Relaxed point defects in NaKSiPtTe4 (I4/mcm)

Each is one defect in a periodic cell, named by the atoms that it adds and removes. Nearby atoms may have rearranged, and its site needn't be the most stable one. Unless it was free, the lattice is the bulk crystal's, which may come from another functional.

Te in place of one K atom (K7Na8Pt8Si8Te33, charge +1), relaxed in r2SCAN+rVV10:
64
Lattice="-8.0482 -8.0482 0 8.0482 -8.0482 0 0 0 14.514" pbc="T T T"
Te 0.009 -16.083 1.589
Te -1.177 -13.285 1.736
Te -5.234 -6.84 1.729
Te 5.243 -9.239 1.793
Te 1.192 -2.825 1.783
Te 1.432 -10.719 1.898
Te -2.677 -9.466 1.87
Te 2.704 -6.605 1.891
Te -1.407 -5.392 1.862
Si 0.125 -12.075 3.581
Si -4.005 -8.148 3.562
Na 0.013 -8.046 3.574
Si 4.021 -7.914 3.602
Si -0.119 -4.07 3.588
Na -4.034 -4.037 3.65
Na -4.028 -12.066 3.655
Na -0.03 -0.034 4.501
Te -1.256 -10.804 5.241
Te 1.366 -13.405 5.312
Te -5.326 -9.412 5.279
Te 2.744 -9.296 5.259
Te -2.743 -6.794 5.259
Te 1.261 -5.308 5.284
Te -1.386 -2.74 5.296
Te 5.341 -6.686 5.352
Pt 0.049 -12.084 7.191
Pt -4.01 -8.097 7.185
K 0.01 -8.046 7.186
Pt 4.03 -8.016 7.223
K -4.035 -4.037 7.229
Pt -0.049 -4.034 7.199
K 4.031 -4.036 7.231
K -8.041 -8.044 7.624
Te -1.273 -10.763 9.053
Te -5.273 -9.401 9.111
Te 2.722 -9.336 9.094
Te -2.707 -6.769 9.083
Te 1.29 -5.315 9.106
Te -1.346 -2.757 9.122
Te 1.351 -13.333 9.162
Te 5.3 -6.717 9.182
Na -4.018 -12.072 10.799
Si 0.028 -11.996 10.814
Si -3.974 -8.089 10.802
Na 0.01 -8.038 10.789
Si 3.98 -8.041 10.848
Na -4.021 -4.027 10.798
Si -0.031 -4.043 10.823
Na 8.016 -8.016 11.606
Te 1.373 -10.686 12.493
Te -2.656 -9.418 12.486
Te -5.276 -6.842 12.539
Te 2.661 -6.669 12.494
Te -1.376 -5.388 12.471
Te -1.211 -13.289 12.561
Te 5.273 -9.252 12.622
Te 1.181 -2.752 12.598
Pt 0.13 -11.969 14.437
Pt -3.937 -8.16 14.421
K 0.01 -8.039 14.441
Pt -0.132 -4.106 14.436
K -4.019 -4.023 14.38
K 4.005 -4.004 14.381
Pt 3.933 -7.926 14.461

Te in place of one K atom (K7Na8Pt8Si8Te33, charge -1), loosely relaxed in r2SCAN+rVV10:
64
Lattice="-8.0482 -8.0482 0 8.0482 -8.0482 0 0 0 14.514" pbc="T T T"
K 4.064 -11.994 0.024
K -0.007 -8.068 0.006
K -3.895 -12.13 0.059
Pt 0.058 -4.265 0.201
Te -1.179 -13.432 1.818
Te 5.333 -9.253 1.836
Te -5.244 -6.752 1.829
Te 1.345 -10.767 1.924
Te -2.698 -9.394 1.9
Te 2.684 -6.709 1.903
Te -1.351 -5.442 2.083
Te 1.366 -2.95 2.137
Na -7.923 -8.172 2.866
Si 0.026 -12.124 3.585
Na 4.028 -12.059 3.649
Na -0.013 -8.115 3.617
Si -4.009 -8.047 3.576
Si 3.998 -8.046 3.577
Na 4.026 -4.099 3.682
Si -0.014 -4.168 3.808
Te 1.316 -13.387 5.333
Te -1.324 -10.819 5.263
Te 2.672 -9.351 5.269
Te -5.327 -9.335 5.296
Te -2.739 -6.775 5.341
Te 5.286 -6.744 5.303
Te -1.327 -2.746 5.407
Te 1.248 -5.365 5.612
K -0.028 -16.066 7.182
Pt -0.006 -12.075 7.215
K -0.073 -8.108 7.222
Pt -4.03 -8.048 7.237
Pt 3.939 -8.015 7.192
K -4.046 -12.032 7.259
K 4.011 -12.039 7.271
Pt -0.051 -3.948 7.435
Te -1.323 -10.766 9.102
Te 2.59 -9.288 9.064
Te -2.66 -6.712 9.108
Te 5.221 -6.734 9.146
Te 1.294 -13.341 9.173
Te -5.332 -9.308 9.184
Te -1.34 -2.576 9.297
Te 1.269 -5.182 9.379
Na -3.871 -12.081 10.834
Si -3.949 -8.002 10.831
Si 3.849 -8.018 10.835
Si -0.011 -12.003 10.859
Na 4.007 -11.994 10.899
Na -0.043 -7.993 10.875
Na -0.02 -15.843 11.014
Si -0.117 -3.908 11.039
Te -2.7 -9.375 12.536
Te 5.173 -9.267 12.524
Te -5.149 -6.647 12.518
Te -1.279 -13.319 12.562
Te 1.327 -10.713 12.555
Te 2.616 -6.636 12.559
Te -1.353 -5.32 12.699
Te 1.326 -2.829 12.966
Te 0.183 -0.609 13.98
Pt 0.06 -12.033 14.47
Pt -3.913 -8.03 14.461
Pt 3.943 -7.97 14.458

Te in place of one K atom (K7Na8Pt8Si8Te33, charge -3), relaxed in r2SCAN+rVV10:
64
Lattice="-8.0482 -8.0482 0 8.0482 -8.0482 0 0 0 14.514" pbc="T T T"
Pt 3.942 -7.987 0.006
Te -5.305 -6.802 1.831
Te -1.205 -13.415 1.855
Te 5.317 -9.264 1.896
Te 2.664 -6.68 1.929
Te -1.351 -5.369 1.909
Te 1.255 -2.761 1.897
Te 1.349 -10.739 1.956
Te -2.664 -9.394 1.952
Na 0.028 -0.028 3.106
Na 4.015 -12.063 3.604
Si -0.064 -12.041 3.602
Si 3.946 -8.073 3.608
Si -3.967 -7.973 3.585
Na 0 -8.049 3.606
Si 0.039 -4.108 3.605
Na 4.042 -4.042 3.618
Te 1.26 -13.359 5.309
Te -5.293 -9.31 5.278
Te 5.28 -6.778 5.319
Te -1.278 -2.749 5.286
Te -1.339 -10.732 5.356
Te 2.651 -9.353 5.362
Te -2.692 -6.727 5.373
Te 1.308 -5.372 5.388
K 4.017 -12.07 7.245
Pt 0.007 -12.036 7.243
Pt -3.984 -8.06 7.247
K -0.01 -8.043 7.241
K 8.043 -8.043 7.246
Pt -0.016 -4.057 7.247
K 4.022 -4.025 7.248
Pt 3.964 -8.029 7.26
Te -1.311 -10.724 9.108
Te 2.665 -9.374 9.118
Te -2.663 -6.733 9.138
Te 1.328 -5.36 9.141
Te 1.269 -13.334 9.212
Te -5.296 -9.323 9.183
Te 5.288 -6.788 9.223
Te -1.267 -2.748 9.191
Na 4.011 -12.063 10.89
Si -0.048 -11.986 10.899
Si 3.955 -8.135 10.907
Si -3.955 -8.024 10.885
Na 0.002 -8.045 10.863
Si 0.059 -4.058 10.9
Na 4.03 -4.037 10.883
Na 8.042 -8.043 11.382
Te 2.667 -6.71 12.549
Te -1.356 -5.356 12.543
Te -1.24 -13.362 12.604
Te 1.353 -10.719 12.583
Te -2.67 -9.413 12.561
Te -5.309 -6.83 12.606
Te 1.239 -2.704 12.634
Te 5.315 -9.281 12.662
K -4.008 -12.083 14.503
K 4.024 -12.063 14.505
Pt 0.058 -12.013 14.505
Pt -3.937 -8.111 14.496
Te 8.031 -8.055 14.504
K 0 -8.047 14.498
Pt -0.045 -4.09 14.498

Te in place of one K atom (K7Na8Pt8Si8Te33, charge -2, atomic moments summing to 0.6 μB), relaxed in r2SCAN+rVV10:
64
Lattice="-8.0482 -8.0482 0 8.0482 -8.0482 0 0 0 14.514" pbc="T T T"
Pt 3.905 -8.042 0.005
Pt 0.007 -4.088 0.066
Te -1.237 -13.452 1.746
Te 1.317 -10.785 1.885
Te -2.664 -9.39 1.927
Te 5.28 -9.306 1.915
Te -5.231 -6.776 1.868
Te 2.661 -6.726 1.934
Te -1.311 -5.376 1.961
Te 1.331 -2.82 2.001
Na 0.072 -0.083 3.126
Si -0.025 -12.144 3.527
Na 4.022 -12.072 3.593
Na 0.011 -8.111 3.616
Si 3.941 -8.092 3.627
Si -3.941 -8.005 3.606
Na 4.009 -4.081 3.635
Si 0.035 -4.121 3.685
Te -1.311 -10.819 5.249
Te 1.295 -13.421 5.26
Te -5.282 -9.333 5.29
Te 5.288 -6.781 5.31
Te -1.294 -2.747 5.33
Te 2.641 -9.372 5.368
Te -2.664 -6.763 5.387
Te 1.293 -5.36 5.478
Pt 0.025 -12.09 7.17
Pt -3.978 -8.072 7.25
K -0.004 -8.051 7.248
Pt 3.968 -8.025 7.25
K 8.044 -8.049 7.25
K -4.026 -4.026 7.244
K 4.02 -4.026 7.248
Pt -0.032 -4.013 7.324
Te -1.299 -10.741 9.017
Te 2.659 -9.34 9.111
Te -2.644 -6.726 9.129
Te 1.296 -13.351 9.161
Te -5.292 -9.321 9.192
Te 5.28 -6.762 9.203
Te 1.307 -5.281 9.245
Te -1.303 -2.677 9.232
Si -0.036 -11.979 10.807
Na 4.017 -12.067 10.907
Na -4.002 -12.026 10.866
Si 3.939 -8.091 10.887
Si -3.944 -8.004 10.87
Na -0.015 -7.991 10.883
Si 0.019 -3.955 10.964
Na -0.064 -16.008 11.366
Te -1.328 -13.282 12.492
Te 1.308 -10.721 12.531
Te -2.665 -9.372 12.562
Te 5.234 -9.312 12.626
Te -5.278 -6.785 12.583
Te 2.661 -6.71 12.568
Te -1.321 -5.312 12.61
Te 1.235 -2.649 12.743
Pt -0.007 -12.011 14.427
K 4.024 -12.07 14.504
Pt -3.906 -8.054 14.491
K -0.003 -8.048 14.505
K 4.025 -4.028 14.504
Te 0 -0.002 14.506

Te in place of one Na atom (K8Na7Pt8Si8Te33, charge +1), relaxed in r2SCAN+rVV10:
64
Lattice="-8.0482 -8.0482 0 8.0482 -8.0482 0 0 0 14.514" pbc="T T T"
K -8.038 -8.052 0.339
Te -1.363 -13.3 1.804
Te -5.249 -6.682 1.812
Te 1.301 -10.753 1.896
Te 5.267 -9.398 1.852
Te -2.69 -9.319 1.911
Te 2.695 -6.762 1.885
Te -1.27 -5.359 1.875
Te 1.371 -2.786 1.86
Na -4.011 -12.068 3.447
Na -4.01 -4.017 3.446
Si -0.089 -12.036 3.528
Na 0.002 -8.053 3.547
Si 3.979 -8.118 3.55
Si -3.979 -7.937 3.547
Si 0.097 -4.095 3.55
Te 8.036 -8.041 4.807
Te 1.227 -13.343 5.272
Te -1.346 -10.756 5.297
Te 2.726 -9.401 5.315
Te -5.283 -9.299 5.251
Te 5.293 -6.792 5.286
Te -2.738 -6.674 5.341
Te 1.353 -5.341 5.349
Te -1.253 -2.781 5.254
K -4.008 -12.082 7.226
Pt -0.037 -12.098 7.208
K 4.012 -12.074 7.228
Pt 4.063 -8.08 7.219
Pt -4.046 -8.02 7.209
K -0.003 -8.034 7.221
Pt 0.037 -3.999 7.22
K -8.031 -8.057 7.953
Te -1.281 -10.755 9.105
Te -5.231 -9.417 9.131
Te 2.732 -9.337 9.116
Te -2.729 -6.764 9.149
Te -1.354 -2.802 9.132
Te 1.348 -13.297 9.16
Te 5.269 -6.707 9.177
Te 1.297 -5.317 9.153
Si 0.017 -12.016 10.856
Si -3.995 -8.092 10.866
Na -0.015 -8.039 10.88
Si 3.992 -8.045 10.871
Na -4.03 -4.035 10.86
Si -0.022 -4.034 10.867
Na 4.019 -4.025 10.859
Na 8.013 -8.038 11.307
Te -1.285 -13.343 12.544
Te -5.319 -6.782 12.55
Te 2.676 -6.728 12.548
Te 1.331 -10.73 12.56
Te -2.687 -9.384 12.571
Te 5.312 -9.32 12.59
Te -1.323 -5.351 12.553
Te 1.261 -2.717 12.582
K -4.017 -4.022 14.421
K 4.006 -4.025 14.421
Pt -0.012 -12.002 14.455
K 0.002 -8.058 14.468
Pt 3.957 -8.062 14.472
Pt -3.955 -8.034 14.463
Pt 0.022 -4.077 14.475

Te in place of one Na atom (K8Na7Pt8Si8Te33, charge +3), relaxed in r2SCAN+rVV10:
64
Lattice="-8.0482 -8.0482 0 8.0482 -8.0482 0 0 0 14.514" pbc="T T T"
Pt 0.05 -12.166 0.003
Pt -4.115 -8.127 0.017
Pt -0.062 -3.931 0.007
Te -1.258 -13.401 1.928
Te 1.334 -10.779 1.912
Te -2.707 -9.375 1.932
Te 5.329 -9.291 1.928
Te -5.356 -6.792 1.917
Te 2.715 -6.696 1.887
Te -1.334 -5.321 1.887
Te 1.265 -2.702 1.949
Si 0.001 -12.026 3.624
Na 4.024 -12.047 3.623
Si -3.96 -8.021 3.627
Na -0.004 -8.037 3.625
Si 3.965 -8.016 3.618
Si -0.001 -4.1 3.625
Na 4.013 -4.014 3.634
Te 0.006 -0.006 3.623
Te 1.267 -13.401 5.315
Te -1.331 -10.778 5.335
Te 2.714 -9.37 5.315
Te -5.33 -9.291 5.318
Te 5.357 -6.789 5.332
Te -1.264 -2.7 5.299
Te -2.716 -6.7 5.362
Te 1.334 -5.324 5.36
Pt -0.044 -12.169 7.24
Pt 4.116 -8.119 7.235
Pt 0.062 -3.933 7.24
K 4.02 -12.073 7.285
K -8.032 -8.043 7.288
Pt -4.086 -7.976 7.253
K 0.002 -8.041 7.254
K 4.027 -4.036 7.28
Te -1.265 -10.796 9.127
Te -5.323 -9.35 9.143
Te 2.743 -9.341 9.128
Te -1.29 -2.698 9.141
Te 1.312 -13.393 9.184
Te -2.721 -6.764 9.186
Te 5.35 -6.765 9.171
Te 1.286 -5.294 9.17
Si 0.003 -12.082 10.88
Si -4.032 -8.072 10.884
Si 4.034 -8.067 10.872
Na 0.004 -8.04 10.878
Na -4.018 -4.036 10.88
Si 0.001 -3.979 10.882
Na 4.022 -4.036 10.879
Na 0 -0.005 10.879
Te -1.308 -13.394 12.576
Te 1.274 -10.793 12.629
Te -2.74 -9.339 12.631
Te 5.32 -9.345 12.617
Te -5.342 -6.772 12.589
Te 2.723 -6.762 12.573
Te -1.287 -5.294 12.593
Te 1.292 -2.695 12.621
K -4.017 -12.074 14.477
K 0.001 -8.04 14.507
Pt 4.082 -7.973 14.51
K 8.033 -8.044 14.47
K -4.026 -4.033 14.483

Te in place of one Na atom (K8Na7Pt8Si8Te33, charge -1), loosely relaxed in r2SCAN+rVV10:
64
Lattice="-8.0482 -8.0482 0 8.0482 -8.0482 0 0 0 14.514" pbc="T T T"
Pt 0.017 -4.034 0.016
Pt 4.102 -8.022 0.14
K 0.029 -16.031 0.208
Te -1.296 -13.163 1.653
Te 1.401 -10.614 1.796
Te -5.202 -6.78 1.753
Te -2.661 -9.341 1.903
Te -1.28 -5.329 1.909
Te 2.799 -6.71 2.026
Te 1.31 -2.749 1.957
Te 5.406 -9.284 2.104
Si -0.031 -11.919 3.395
Si -4.035 -8.057 3.575
Na 0.001 -8.013 3.602
Na -3.917 -4.057 3.564
Na 4.041 -4.043 3.625
Si -0.002 -4.042 3.662
Si 4.004 -8.046 3.797
Te -0.112 -15.553 3.861
Te 1.194 -13.428 5.1
Te -1.364 -10.798 5.216
Te -5.259 -9.385 5.322
Te -2.752 -6.742 5.307
Te 2.603 -9.42 5.392
Te 1.295 -5.358 5.376
Te -1.36 -2.855 5.401
Te 5.133 -6.779 5.633
Pt -0.096 -12.213 7.076
Pt -3.976 -8.072 7.227
K -0.023 -8.049 7.248
K -0.065 -0.164 7.197
K 3.954 -12.111 7.277
Pt -0.033 -4.135 7.306
K 3.955 -4.015 7.284
Pt 3.768 -8.116 7.421
Te 1.228 -13.486 9.03
Te -1.299 -10.814 9.011
Te -5.299 -9.367 9.127
Te -2.691 -6.739 9.157
Te -1.32 -2.778 9.186
Te 5.216 -6.841 9.254
Te 1.331 -5.363 9.261
Te 2.619 -9.474 9.368
Si 0.052 -12.049 10.736
Si -3.978 -8.086 10.84
Na 0.003 -16.087 10.927
Na -3.989 -12.102 10.884
Na 0 -8.05 10.863
Na -4 -4.107 10.884
Si 0.01 -4.018 10.92
Si 3.983 -8.131 11.015
Te 1.412 -10.713 12.39
Te -1.226 -13.282 12.508
Te -2.608 -9.408 12.472
Te -5.269 -6.783 12.554
Te -1.306 -5.332 12.6
Te 1.289 -2.69 12.633
Te 5.392 -9.319 12.736
Te 2.755 -6.754 12.726
Pt 0.06 -11.845 14.344
Pt -3.835 -8.045 14.424
K -4.063 -11.979 14.485
K 4.052 -12.022 14.489
K -0.001 -8.022 14.483

Te in place of one Na atom (K8Na7Pt8Si8Te33, charge -3), relaxed in r2SCAN+rVV10:
64
Lattice="-8.0482 -8.0482 0 8.0482 -8.0482 0 0 0 14.514" pbc="T T T"
K -0.069 -0.068 0.212
Te -1.235 -13.297 1.824
Te 5.21 -9.425 1.85
Te 1.316 -10.69 1.943
Te -2.67 -9.363 1.948
Te -5.35 -6.871 1.866
Te 2.739 -6.732 1.917
Te -1.343 -5.39 1.906
Te 1.327 -2.865 1.896
Te -0.005 -15.877 3.623
Na -3.909 -12.166 3.625
Si 0.001 -12.055 3.624
Na 3.915 -12.135 3.635
Si -4.054 -8.095 3.63
Na -0.013 -8.069 3.625
Si 4.038 -8.084 3.62
Si -0.014 -4.091 3.629
Te -1.334 -10.703 5.3
Te 2.658 -9.354 5.303
Te -2.757 -6.738 5.332
Te 1.25 -13.283 5.427
Te -5.231 -9.443 5.392
Te 5.335 -6.86 5.383
Te 1.31 -5.386 5.355
Te -1.348 -2.857 5.364
K -7.987 -8.103 7.027
K -3.955 -12.128 7.26
K 3.978 -12.044 7.27
Pt -0.01 -11.867 7.275
Pt -3.943 -8.083 7.266
K -0.02 -8.059 7.262
Pt 3.851 -8.042 7.266
Pt -0.018 -4.14 7.27
Te 5.29 -6.801 9.144
Te -1.276 -2.736 9.136
Te 1.238 -13.303 9.153
Te -1.398 -10.668 9.241
Te 2.603 -9.414 9.242
Te -5.3 -9.333 9.171
Te -2.714 -6.703 9.205
Te 1.346 -5.351 9.226
Na -0.009 -16.02 10.869
Na -3.959 -12.081 10.886
Na 3.95 -12.06 10.89
Si -0.014 -11.97 10.884
Si -3.981 -8.067 10.904
Na -0.024 -8.081 10.878
Si 3.957 -8.064 10.862
Si -0.012 -4.035 10.887
Te 1.374 -10.656 12.51
Te -2.622 -9.421 12.516
Te -1.372 -5.351 12.547
Te -1.258 -13.307 12.617
Te 5.281 -9.331 12.593
Te -5.304 -6.801 12.627
Te 2.684 -6.696 12.553
Te 1.255 -2.749 12.643
K 3.927 -12.125 14.512
K -3.989 -12.046 14.503
Pt -0.011 -11.853 14.484
Pt -3.863 -8.05 14.498
K -0.009 -8.051 14.498
Pt 3.918 -8.073 14.489
Pt -0.013 -4.143 14.508

Te in place of one Na atom (K8Na7Pt8Si8Te33, charge +2, atomic moments summing to 0.7 μB), relaxed in r2SCAN+rVV10:
64
Lattice="-8.0482 -8.0482 0 8.0482 -8.0482 0 0 0 14.514" pbc="T T T"
Pt -0.066 -3.898 0.025
Pt -4.187 -8.125 0.111
Te 5.147 -9.399 1.747
Te -1.3 -13.341 1.878
Te 1.306 -10.786 1.914
Te 2.69 -6.675 1.857
Te -1.346 -5.345 1.864
Te -2.738 -9.354 1.987
Te 1.287 -2.736 2.009
Te -5.475 -6.901 2.064
Si 3.987 -8.06 3.515
Na -3.929 -12.066 3.641
Si 0.005 -12.082 3.621
Na 3.941 -12.059 3.615
Na 0.007 -8.082 3.626
Si -0.007 -4.179 3.628
Te 0.036 -0.28 3.594
Si -3.973 -8.074 3.753
Te 5.484 -6.893 5.202
Te -1.294 -2.726 5.238
Te -1.3 -10.789 5.327
Te 2.733 -9.353 5.259
Te 1.309 -13.341 5.366
Te -2.681 -6.673 5.395
Te 1.345 -5.348 5.38
Te -5.144 -9.409 5.513
Pt 4.17 -8.117 7.138
K -7.876 -8.049 7.227
Pt 0.061 -3.904 7.216
Pt 0.003 -12.079 7.263
K -0.034 -8.047 7.258
K 4.137 -4.155 7.268
K -4.001 -4.02 7.295
Pt -3.915 -7.983 7.362
Te 2.738 -9.291 9.021
Te 5.421 -6.791 9.097
Te -1.256 -2.642 9.126
Te 1.328 -13.358 9.196
Te -1.282 -10.751 9.157
Te -5.209 -9.334 9.224
Te 1.286 -5.237 9.153
Te -2.674 -6.683 9.331
Si 4.009 -8.021 10.775
Na 0.001 -16.058 10.871
Si 0 -12.05 10.878
Na -3.974 -12.042 10.866
Na 3.972 -12.04 10.884
Na 0.007 -8.031 10.873
Si 0.002 -3.935 10.886
Si -4.013 -8.016 10.995
Te 2.674 -6.679 12.436
Te 5.21 -9.342 12.54
Te -1.329 -13.355 12.561
Te 1.283 -10.748 12.597
Te -1.291 -5.243 12.612
Te 1.266 -2.636 12.639
Te -2.743 -9.289 12.748
Te -5.432 -6.786 12.669
Pt 3.92 -7.984 14.399
Pt 0.001 -12.077 14.491
K 0.037 -8.045 14.504
K 7.861 -8.049 14.509
K -4.135 -4.143 14.491
K 4.007 -4.027 14.466

Te in place of one Na atom (K8Na7Pt8Si8Te33, charge -2, atomic moments summing to 0.6 μB), loosely relaxed in r2SCAN+rVV10:
64
Lattice="-8.0482 -8.0482 0 8.0482 -8.0482 0 0 0 14.514" pbc="T T T"
Pt 0.002 -12.009 0.045
Pt 3.962 -8.089 0.005
K -0.02 -0.125 0.122
Te -5.257 -6.792 1.773
Te -2.649 -9.371 1.903
Te 5.215 -9.449 1.888
Te 2.76 -6.742 1.921
Te -1.294 -5.361 1.874
Te 1.37 -2.88 1.872
Te -1.242 -13.368 1.957
Te 1.306 -10.767 1.982
Te -0.027 -15.774 3.49
Na 3.932 -12.122 3.628
Si -4.048 -8.071 3.554
Si 4.046 -8.076 3.646
Na -0.017 -8.044 3.63
Si 0.004 -4.062 3.606
Si 0.008 -12.041 3.729
Na 4.073 -4.106 3.655
Te -5.277 -9.407 5.296
Te 2.653 -9.317 5.335
Te -2.798 -6.726 5.294
Te 1.293 -5.369 5.343
Te -1.339 -2.806 5.316
Te -1.356 -10.701 5.375
Te 5.258 -6.811 5.449
Te 1.297 -13.241 5.509
K -8.014 -8.04 7.028
Pt -4.022 -8.061 7.213
Pt -0.024 -4.084 7.231
K 4.02 -11.999 7.284
Pt -0.012 -11.886 7.339
K -0.027 -8.042 7.278
Pt 3.842 -8.026 7.309
K 4.038 -4.038 7.27
Te -5.354 -9.345 9.111
Te -2.74 -6.719 9.139
Te -1.276 -2.699 9.12
Te 1.248 -13.313 9.214
Te 5.288 -6.783 9.196
Te 1.314 -5.328 9.19
Te -1.389 -10.723 9.292
Te 2.609 -9.406 9.271
Si -4.008 -8.09 10.829
Na -0.026 -16.043 10.86
Na 3.937 -12.087 10.878
Na -0.012 -8.061 10.902
Si 3.979 -8.085 10.896
Na 4.046 -4.073 10.898
Si -0.012 -4.005 10.859
Si -0.025 -12.026 10.954
Te -2.663 -9.415 12.485
Te -1.348 -5.34 12.516
Te 1.34 -10.726 12.605
Te 5.295 -9.371 12.611
Te -5.292 -6.813 12.56
Te 2.704 -6.728 12.585
Te 1.298 -2.734 12.589
Te -1.273 -13.397 12.655
Pt -3.86 -8.059 14.449
K -3.956 -12.094 14.504
K 0.013 -8.055 14.504
K -4.059 -4.069 14.485
Pt 0.027 -4.119 14.465

Te in place of one Pt atom (K8Na8Pt7Si8Te33, charge -2), relaxed in r2SCAN+rVV10:
64
Lattice="-8.0482 -8.0482 0 8.0482 -8.0482 0 0 0 14.514" pbc="T T T"
K 3.794 -11.959 0.03
K 0.109 -8.267 0.035
Pt 4.018 -8.047 -0.001
Te -2.705 -9.347 1.929
Te 5.35 -9.318 1.935
Te -5.329 -6.74 1.888
Te 2.748 -6.718 1.908
Te -1.306 -5.334 1.88
Te 1.313 -2.734 1.912
Te -1.352 -13.438 2.239
Te 1.623 -10.452 2.381
Na -0.023 -16.053 3.637
Na -3.984 -12.106 3.645
Si -4.021 -8.023 3.616
Si 0.002 -4.049 3.609
Si 0.129 -11.954 3.668
Na 4.044 -12.027 3.695
Si 3.996 -8.056 3.674
Na 0.049 -8.028 3.697
Te -5.338 -9.335 5.314
Te 1.301 -5.339 5.35
Te -1.299 -2.724 5.314
Te 1.363 -13.343 5.381
Te -1.295 -10.726 5.356
Te 2.704 -9.361 5.373
Te -2.73 -6.731 5.356
Te 5.331 -6.74 5.363
K -0.023 -16.065 7.23
Pt -4.026 -8.049 7.249
K 4.034 -4.063 7.233
Pt 0.001 -4.025 7.247
Pt 0.002 -12.072 7.251
K 4.013 -12.031 7.272
K 0.024 -8.078 7.273
Pt 4.017 -8.048 7.253
Te -1.359 -10.804 9.124
Te -5.317 -9.365 9.148
Te 2.711 -9.358 9.147
Te 5.34 -6.737 9.129
Te 1.292 -13.418 9.151
Te -2.72 -6.766 9.191
Te 1.291 -5.319 9.194
Te -1.294 -2.72 9.156
Si -0.131 -12.191 10.84
Na 7.999 -8.073 10.806
Si 4.047 -8.039 10.831
Na 4.003 -4.069 10.808
Na 3.981 -12.038 10.862
Si -4.026 -8.083 10.893
Na 0.024 -8.094 10.865
Si -0.006 -4.003 10.908
Te -1.625 -13.697 12.123
Te 1.351 -10.708 12.27
Te -2.712 -9.37 12.615
Te 5.29 -9.374 12.602
Te -5.344 -6.76 12.578
Te 2.693 -6.777 12.571
Te -1.328 -5.322 12.594
Te 1.307 -2.709 12.627
K -0.114 -15.878 14.472
K -3.796 -12.189 14.476
Te -0.003 -12.073 14.507
Pt -4.022 -8.055 14.508
Pt -0.005 -4.023 14.504

Te in place of one Pt atom (K8Na8Pt7Si8Te33, charge -1, atomic moments summing to 0.6 μB), relaxed in r2SCAN+rVV10:
64
Lattice="-8.0482 -8.0482 0 8.0482 -8.0482 0 0 0 14.514" pbc="T T T"
K 3.897 -12.003 0.003
K 0.064 -8.165 0.005
Te -2.711 -9.34 1.926
Te 5.331 -9.338 1.932
Te -5.324 -6.742 1.889
Te 2.724 -6.739 1.902
Te -1.309 -5.338 1.884
Te 1.314 -2.733 1.918
Te -1.401 -13.494 2.23
Te 1.537 -10.542 2.266
Si -4.02 -8.022 3.622
Si -0.001 -4.05 3.609
Na 4.031 -4.031 3.646
Si 0.079 -12.015 3.658
Na 4.04 -12.037 3.681
Si 3.991 -8.059 3.653
Na 0.032 -8.034 3.682
Na -0.002 -0.001 3.652
Te -1.298 -10.745 5.343
Te -5.333 -9.34 5.316
Te 5.325 -6.743 5.329
Te -1.3 -2.732 5.316
Te 1.342 -13.361 5.374
Te 2.709 -9.351 5.377
Te -2.726 -6.732 5.356
Te 1.295 -5.332 5.352
K -0.018 -16.076 7.237
Pt -4.026 -8.048 7.247
K 4.034 -4.053 7.235
Pt 0.001 -12.073 7.25
K 4.013 -12.043 7.27
K 0.015 -8.068 7.27
Pt 4.021 -8.049 7.255
Pt -0.001 -4.025 7.255
Te -1.337 -10.789 9.131
Te -5.319 -9.361 9.146
Te 5.337 -6.745 9.129
Te 1.296 -13.399 9.163
Te 2.717 -9.356 9.179
Te -2.724 -6.766 9.189
Te 1.299 -5.318 9.193
Te -1.298 -2.715 9.155
Na 8.016 -8.064 10.825
Na 4.008 -4.059 10.824
Si -0.08 -12.133 10.852
Na 4.016 -12.068 10.859
Si -4.028 -8.081 10.889
Na 0.001 -8.048 10.858
Si 4.052 -8.037 10.853
Si -0.004 -4 10.896
Te -1.542 -13.609 12.237
Te 1.402 -10.652 12.276
Te -2.716 -9.368 12.612
Te 5.317 -9.355 12.606
Te -5.341 -6.759 12.578
Te 2.71 -6.756 12.57
Te -1.318 -5.316 12.588
Te 1.301 -2.714 12.622
K -0.068 -15.978 14.499
K -3.901 -12.143 14.501
Te -0.002 -12.074 14.506
Pt -4.023 -8.054 14.503
Pt 4.018 -8.047 14.51
Pt -0.004 -4.024 14.511

K in place of one Te atom (K9Na8Pt8Si8Te31, charge +1), relaxed in r2SCAN+rVV10:
64
Lattice="-8.0482 -8.0482 0 8.0482 -8.0482 0 0 0 14.514" pbc="T T T"
K 3.965 -4.038 -0.001
Pt 3.883 -8.164 0.115
Pt -0.295 -12.388 0.429
Te -5.284 -6.703 1.822
Te -2.66 -9.315 1.867
Te -1.251 -5.254 1.875
Te 1.339 -2.677 1.886
Te -1.823 -13.902 1.999
K 1.823 -10.188 2.006
Te 5.15 -9.528 2.05
Te 2.532 -6.886 2.021
Si -0.191 -12.321 2.978
Na -4.008 -12.01 3.65
Si -3.989 -8 3.566
Si 0.058 -3.975 3.611
Na -8.011 -8.048 3.655
Si 3.968 -8.07 3.769
Na -0.205 -7.702 3.768
Na -3.738 -4.234 3.76
Te -1.161 -10.811 4.935
Te 1.266 -13.284 4.997
Te -5.302 -9.32 5.256
Te 1.359 -5.263 5.338
Te -1.264 -2.687 5.316
Te -2.724 -6.738 5.357
Te 2.694 -9.358 5.5
Te 5.294 -6.775 5.468
Pt 0.067 -12.022 7.051
K 0.089 -15.96 7.223
K -3.881 -11.985 7.218
Pt -4.024 -8.048 7.221
Pt 0.045 -3.981 7.228
K 3.992 -12.077 7.253
K 0.002 -8.043 7.255
Pt 4.016 -8.052 7.388
Te -1.188 -10.762 9.099
Te -5.318 -9.36 9.107
Te 1.363 -5.291 9.142
Te -1.277 -2.665 9.102
Te 1.308 -13.272 9.17
Te -2.715 -6.75 9.152
Te 2.726 -9.356 9.311
Te 5.344 -6.745 9.289
Na 0.02 -16.068 10.849
Si -4.024 -8.076 10.831
Na 0.004 -7.969 10.803
Na -3.949 -4.031 10.804
Si 0.053 -3.944 10.802
Na 4.031 -4.032 10.858
Si -0.003 -12.04 11.006
Si 4.039 -8.054 10.993
Te -2.719 -9.364 12.546
Te -5.325 -6.747 12.512
Te -1.26 -5.255 12.488
Te 1.329 -2.678 12.561
Te -1.368 -13.417 12.658
Te 5.279 -9.376 12.737
Te 2.676 -6.791 12.684
Te 1.107 -10.96 13.158
Pt -3.981 -8.02 14.443
K -0.171 -7.858 14.388
K -3.868 -4.18 14.396
Pt 0.032 -3.977 14.459
K -0.003 -0.038 14.505
